Relaxed crystal structures

CoMn2O3 (P-3m1), relaxed in r2SCAN+U:
{"group": "P-3m1", "cell": {"a": 3.102, "c": 7.564}, "sites": [["Co", "1a", 0, 0, 0], ["Mn", "2d", "1/3", "2/3", 0.3283], ["O", "1b", 0, 0, 0.5], ["O", "2d", "1/3", "2/3", 0.8418]]}

Sr3MnTiO7 (Cmcm), relaxed in r2SCAN+U:
{"group": "Cmcm", "cell": {"a": 5.439, "b": 20.226, "c": 5.439}, "sites": [["Sr", "4c", 0, 0.7499, 0.25], ["Sr", "4c", 0, 0.9338, 0.25], ["Sr", "4c", 0, 0.5656, 0.25], ["Mn", "4c", 0, 0.347, 0.25], ["Ti", "4c", 0, 0.1532, 0.25], ["O", "4c", 0, 0.2515, 0.25], ["O", "4c", 0, 0.4418, 0.25], ["O", "4c", 0, 0.0569, 0.25], ["O", "16h", 0.2463, 0.3459, 0.4966]]}

Lu2Mn3Sb3O14 (C2/m), relaxed in r2SCAN+U:
{"group": "C2/m", "cell": {"a": 12.359, "b": 7.235, "c": 7.123, "beta": 124.64}, "sites": [["Lu", "2a", 0, 0, 0], ["Lu", "2c", 0, 0, 0.5], ["Mn", "2b", 0, 0.5, 0], ["Mn", "4f", 0.25, 0.25, 0.5], ["Sb", "2d", 0, 0.5, 0.5], ["Sb", "4e", 0.25, 0.25, 0], ["O", "4i", 0.1269, 0, 0.3793], ["O", "4i", 0.1699, 0, 0.9045], ["O", "4i", 0.4258, 0, 0.68], ["O", "8j", 0.1216, 0.2931, 0.6681], ["O", "8j", 0.124, 0.2797, 0.075]]}
